Relaxed surfaces of PtZn3 (I4/mmm)

Miller indices refer to the conventional cell with roughly a = 3.8 Å, c = 15.6 Å. A slab's termination, or an adsorbate's site, needn't be the most stable one. Unless it was free, the lattice is the bulk crystal's, which may come from another functional.

A (114) slab (10 Pt and 30 Zn atoms), relaxed in r2SCAN:
40
Lattice="5.4001 0 0 2.7 9.3703 0 0 0 23.0822" pbc="T T F"
Zn 5.396 7.819 6.926
Zn 1.321 0.796 6.988
Zn 4.078 0.799 6.99
Zn 2.697 3.073 6.984
Zn 4.048 5.472 6.951
Zn 6.75 5.476 6.953
Pt 5.399 3.174 7.268
Pt 2.697 7.806 7.253
Zn 5.404 1.573 9.342
Zn 1.367 3.938 9.33
Zn 4.041 3.937 9.332
Zn 2.706 6.232 9.296
Zn 4.079 8.622 9.309
Zn 6.725 8.622 9.313
Pt 2.702 1.591 9.357
Pt 5.407 6.279 9.363
Zn 1.35 2.368 11.541
Zn 4.05 2.368 11.541
Zn 5.4 4.686 11.532
Zn 4.051 7.054 11.538
Zn 6.749 7.053 11.544
Pt 2.699 9.366 11.529
Zn 2.7 0.05 11.551
Pt 2.701 4.74 11.553
Pt 5.398 3.146 13.725
Zn 2.696 3.164 13.74
Pt 5.393 7.828 13.719
Zn 1.334 0.798 13.752
Zn 4.059 0.799 13.751
Zn 4.075 5.484 13.769
Zn 6.721 5.485 13.773
Zn 2.694 7.875 13.786
Pt 2.701 1.562 15.814
Pt 2.703 6.301 15.829
Zn 5.403 1.663 16.099
Zn 1.379 3.94 16.094
Zn 4.022 3.938 16.092
Zn 4.05 8.63 16.129
Zn 6.753 8.634 16.132
Zn 5.404 6.288 16.156

A (116) slab (24 Pt and 72 Zn atoms), relaxed in r2SCAN:
96
Lattice="5.4001 0 0 0 22.2938 0 0 0 25.3493" pbc="T T F"
Zn 0 4.318 7.149
Zn 1.309 2.128 7.406
Zn 4.091 2.128 7.406
Zn 1.338 6.381 7.609
Zn 4.062 6.381 7.609
Pt 2.7 4.215 7.729
Zn 0 14.668 7.767
Pt 2.7 14.897 7.964
Zn 1.319 17.007 7.973
Zn 4.081 17.007 7.973
Zn 0 8.402 8.209
Pt 2.7 8.358 8.534
Zn 0 19.1 8.47
Pt 2.7 19.088 8.748
Zn 1.336 10.52 8.753
Zn 4.064 10.52 8.753
Zn 1.339 21.283 8.828
Zn 4.061 21.283 8.828
Zn 2.7 12.627 9.105
Zn 2.7 1.135 9.36
Pt 0 1.172 9.43
Pt 0 12.649 9.464
Zn 1.307 3.613 9.814
Zn 4.093 3.613 9.814
Zn 2.7 5.913 9.947
Zn 1.314 14.864 10.1
Zn 4.086 14.864 10.1
Pt 0 5.903 10.314
Zn 2.7 17.088 10.493
Pt 0 17.135 10.58
Zn 1.323 8.231 10.666
Zn 4.077 8.231 10.666
Zn 1.345 19.388 10.939
Zn 4.055 19.388 10.939
Zn 0 10.55 11.167
Pt 2.7 10.523 11.288
Zn 0 21.621 11.337
Pt 2.7 21.648 11.377
Zn 1.361 1.644 11.68
Zn 4.039 1.644 11.68
Zn 1.374 12.789 11.749
Zn 4.026 12.789 11.749
Zn 0 3.939 12.122
Pt 2.7 3.958 12.092
Zn 0 15.12 12.391
Pt 2.7 15.069 12.361
Zn 1.364 6.246 12.494
Zn 4.036 6.246 12.494
Zn 1.336 17.384 12.855
Zn 4.064 17.384 12.855
Zn 2.7 8.511 12.958
Pt 0 8.561 12.988
Zn 2.7 19.692 13.227
Pt 0 19.673 13.257
Zn 1.326 10.841 13.6
Zn 4.074 10.841 13.6
Zn 1.339 21.986 13.669
Zn 4.061 21.986 13.669
Pt 0 1.982 13.972
Zn 2.7 2.009 14.013
Pt 0 13.108 14.061
Zn 2.7 13.081 14.182
Zn 1.355 4.242 14.41
Zn 4.045 4.242 14.41
Zn 1.377 15.4 14.683
Zn 4.023 15.4 14.683
Pt 2.7 6.495 14.769
Zn 0 6.542 14.857
Pt 2.7 17.727 15.035
Zn 1.386 8.766 15.249
Zn 4.014 8.766 15.249
Zn 0 17.717 15.403
Zn 1.393 20.017 15.535
Zn 4.007 20.017 15.535
Pt 2.7 0.165 15.919
Pt 2.7 10.982 15.885
Zn 0 0.202 15.989
Zn 0 11.004 16.244
Zn 1.361 2.348 16.521
Zn 4.039 2.348 16.521
Pt 0 4.543 16.602
Zn 1.364 13.111 16.596
Zn 4.036 13.111 16.596
Pt 0 15.272 16.815
Zn 2.7 4.53 16.879
Zn 2.7 15.229 17.141
Zn 1.381 6.623 17.376
Zn 4.019 6.623 17.376
Pt 0 8.734 17.385
Zn 2.7 8.962 17.582
Pt 0 19.416 17.62
Zn 1.362 17.249 17.74
Zn 4.038 17.249 17.74
Zn 1.391 21.503 17.943
Zn 4.009 21.503 17.943
Zn 2.7 19.313 18.201

A (112) slab (20 Pt and 60 Zn atoms), relaxed in r2SCAN:
80
Lattice="5.4001 0 0 0 16.2396 0 0 0 26.952" pbc="T T F"
Zn 1.396 3.824 7.272
Zn 4.004 3.824 7.272
Zn 2.7 1.6 7.558
Zn 2.7 9.701 7.779
Pt 0 1.752 7.962
Pt 0 9.647 7.991
Zn 1.353 7.488 8.058
Zn 4.047 7.488 8.058
Zn 1.353 15.746 8.195
Zn 4.048 15.746 8.195
Zn 0 5.371 8.931
Pt 2.7 5.439 8.904
Zn 0 13.608 8.863
Pt 2.7 13.711 9.144
Zn 1.36 11.411 9.327
Zn 4.04 11.411 9.327
Zn 1.377 3.124 9.779
Zn 4.023 3.124 9.779
Zn 0 0.85 10.348
Zn 0 8.956 10.339
Pt 2.7 0.891 10.397
Pt 2.7 9.056 10.369
Zn 1.354 6.756 10.834
Zn 4.046 6.756 10.834
Zn 1.335 14.916 10.983
Zn 4.065 14.916 10.983
Pt 0 12.63 11.44
Zn 2.7 12.621 11.513
Pt 0 4.515 11.589
Zn 2.7 4.577 11.561
Zn 1.339 10.421 12.123
Zn 4.061 10.421 12.123
Zn 1.357 2.265 12.282
Zn 4.043 2.265 12.282
Pt 0 8.131 12.823
Zn 2.7 8.07 12.794
Pt 0 0.039 12.911
Zn 2.7 16.201 12.92
Zn 1.35 5.875 13.476
Zn 4.05 5.875 13.476
Zn 1.35 13.995 13.476
Zn 4.05 13.995 13.476
Pt 2.7 11.712 14.041
Zn 0 11.789 14.032
Pt 2.7 3.619 14.129
Zn 0 3.681 14.158
Zn 1.343 9.486 14.67
Zn 4.057 9.486 14.67
Zn 1.361 1.33 14.829
Zn 4.039 1.33 14.829
Zn 0 7.174 15.391
Pt 2.7 7.235 15.363
Zn 0 15.369 15.439
Pt 2.7 15.36 15.512
Zn 1.365 13.074 15.969
Zn 4.035 13.074 15.969
Zn 1.346 4.994 16.118
Zn 4.054 4.994 16.118
Pt 0 2.694 16.583
Zn 2.7 2.794 16.613
Pt 0 10.859 16.555
Zn 2.7 10.9 16.604
Zn 1.323 8.627 17.173
Zn 4.077 8.627 17.173
Zn 1.34 0.34 17.625
Zn 4.06 0.34 17.625
Pt 0 14.279 17.808
Pt 0 6.312 18.048
Zn 2.7 6.38 18.021
Zn 2.7 14.382 18.089
Zn 1.347 12.244 18.757
Zn 4.053 12.244 18.757
Zn 1.347 4.262 18.894
Zn 4.053 4.262 18.894
Pt 2.7 2.103 18.961
Pt 2.7 9.998 18.99
Zn 0 2.049 19.173
Zn 0 10.151 19.394
Zn 1.304 7.926 19.68
Zn 4.096 7.926 19.68

A (110) slab (8 Pt and 24 Zn atoms), relaxed in r2SCAN:
32
Lattice="5.4001 0 0 -2.7 7.6578 0 0 0 25.0201" pbc="T T F"
Zn 0 5.612 7.312
Pt 2.7 5.699 7.478
Zn 1.369 3.643 8.249
Zn 4.031 3.643 8.249
Zn 1.374 0.024 8.302
Zn 4.026 0.024 8.302
Pt 2.7 1.839 9.639
Zn 0 1.902 9.619
Zn 2.7 5.727 9.94
Pt 0 5.772 10.062
Zn 1.322 0.054 11.136
Zn 4.078 0.054 11.136
Zn 1.34 3.762 11.094
Zn 4.06 3.762 11.094
Zn 2.7 1.909 12.391
Pt 0 1.945 12.48
Pt 2.7 5.712 12.54
Zn 0 5.749 12.629
Zn -1.36 3.896 13.926
Zn 1.36 3.896 13.926
Zn -1.378 7.603 13.884
Zn 1.378 7.603 13.884
Pt 2.7 1.885 14.958
Zn 0 1.93 15.08
Pt 0 5.818 15.381
Zn 2.7 5.756 15.401
Zn -1.326 7.634 16.719
Zn 1.326 7.634 16.719
Zn -1.331 4.015 16.771
Zn 1.331 4.015 16.771
Pt 0 1.959 17.542
Zn 2.7 2.046 17.709
